Relaxed crystal structures

Cs2CaSnO4 (I-4), relaxed in r2SCAN:
{"group": "I-4", "cell": {"a": 6.379, "c": 8.748}, "sites": [["Ca", "2a", 0, 0, 0], ["Sn", "2c", 0, 0.5, 0.25], ["Cs", "2b", 0, 0, 0.5], ["Cs", "2d", 0, 0.5, 0.75], ["O", "8g", 0.1239, 0.2727, 0.1285]]}

Cs2CaSnO4 (P21/m), relaxed in r2SCAN:
{"group": "P2_1/m", "cell": {"a": 6.307, "b": 6.349, "c": 8.566, "beta": 87.3}, "sites": [["Ca", "2e", 0.1251, 0.25, 0.0256], ["Sn", "2e", 0.6961, 0.25, 0.2456], ["Cs", "2e", 0.6578, 0.25, 0.8019], ["Cs", "2e", 0.1951, 0.25, 0.5133], ["O", "2e", 0.4096, 0.25, 0.1665], ["O", "2e", 0.6995, 0.25, 0.4713], ["O", "4f", 0.867, 0.0176, 0.1502]]}

Rb2CaSnO4 (P21/m), relaxed in r2SCAN:
{"group": "P2_1/m", "cell": {"a": 6.236, "b": 6.245, "c": 8.189, "beta": 85.81}, "sites": [["Ca", "2e", 0.1151, 0.25, 0.034], ["Sn", "2e", 0.679, 0.25, 0.2634], ["Rb", "2e", 0.6309, 0.25, 0.8195], ["Rb", "2e", 0.1818, 0.25, 0.5273], ["O", "2e", 0.3886, 0.25, 0.1884], ["O", "2e", 0.7048, 0.25, 0.4965], ["O", "4f", 0.8446, 0.0142, 0.1525]]}

Cs2CaSnO4 (Cmc21), relaxed in r2SCAN:
{"group": "Cmc2_1", "cell": {"a": 6.484, "b": 14.037, "c": 8.339}, "sites": [["Ca", "4a", 0, 0.1969, 0.845], ["Sn", "4a", 0, 0.3254, 0.1369], ["Cs", "4a", 0, 0.5757, 0.0743], ["Cs", "4a", 0, 0.9324, 0.9016], ["O", "4a", 0, 0.3562, 0.9056], ["O", "4a", 0, 0.1849, 0.1163], ["O", "8b", 0.2407, 0.3818, 0.2411]]}

CaLa2SnO6 (P21/c), relaxed in r2SCAN:
{"group": "P2_1/n", "cell": {"a": 5.762, "b": 5.985, "c": 8.311, "beta": 89.93}, "sites": [["La", "4e", 0.9841, 0.0523, 0.2512], ["Ca", "2b", 0.5, 0, 0], ["Sn", "2c", 0, 0.5, 0], ["O", "4e", 0.117, 0.4507, 0.2347], ["O", "4e", 0.7101, 0.315, 0.0574], ["O", "4e", 0.6802, 0.288, 0.4335]]}

Cs2CaSnO4 (Pnma), relaxed in r2SCAN:
{"group": "Pnma", "cell": {"a": 17.566, "b": 6.326, "c": 6.278}, "sites": [["Ca", "4c", 0.0132, 0.25, 0.1379], ["Sn", "4c", 0.1204, 0.25, 0.722], ["Cs", "4c", 0.8938, 0.25, 0.6933], ["Cs", "4c", 0.2572, 0.25, 0.2704], ["O", "4c", 0.0878, 0.25, 0.4229], ["O", "4c", 0.2307, 0.25, 0.7453], ["O", "8d", 0.0727, 0.0167, 0.8824]]}

Cs2CaSnO4 (P2/c), relaxed in r2SCAN:
{"group": "P2/c", "cell": {"a": 7.072, "b": 6.965, "c": 5.928, "beta": 106.59}, "sites": [["Sn", "2e", 0, 0.1233, 0.25], ["Ca", "2e", 0, 0.6234, 0.25], ["Cs", "2f", 0.5, 0.8763, 0.25], ["Cs", "2f", 0.5, 0.3763, 0.25], ["O", "4g", 0.1582, 0.1034, 0.9847], ["O", "4g", 0.1687, 0.6564, 0.9506]]}

Cs2CaSnO4 (Pca21), relaxed in r2SCAN:
{"group": "Pca2_1", "cell": {"a": 12.598, "b": 6.274, "c": 17.974}, "sites": [["Sn", "4a", 0.0051, 0.0025, 0.188], ["Sn", "4a", 0.7352, 0.4612, 0.9346], ["Ca", "4a", 0.2608, 0.0419, 0.0623], ["Ca", "4a", 0.9926, 0.4961, 0.8106], ["Cs", "4a", 0.0086, 0.502, 0.0617], ["Cs", "4a", 0.9915, -0.0012, 0.9366], ["Cs", "4a", 0.2639, 0.5595, 0.185], ["Cs", "4a", 0.739, 0.9473, 0.8143], ["O", "4a", 0.1537, 0.0497, 0.16], ["O", "4a", 0.8268, 0.4422, 0.8466], ["O", "4a", 0.4137, 0.9127, 0.1045], ["O", "4a", 0.6004, 0.5922, 0.9036], ["O", "4a", 0.2952, 0.3608, 0.014], ["O", "4a", 0.7062, 0.1741, 0.9726], ["O", "4a", 0.9718, 0.171, 0.2771], ["O", "4a", 0.0243, 0.2975, 0.7112]]}
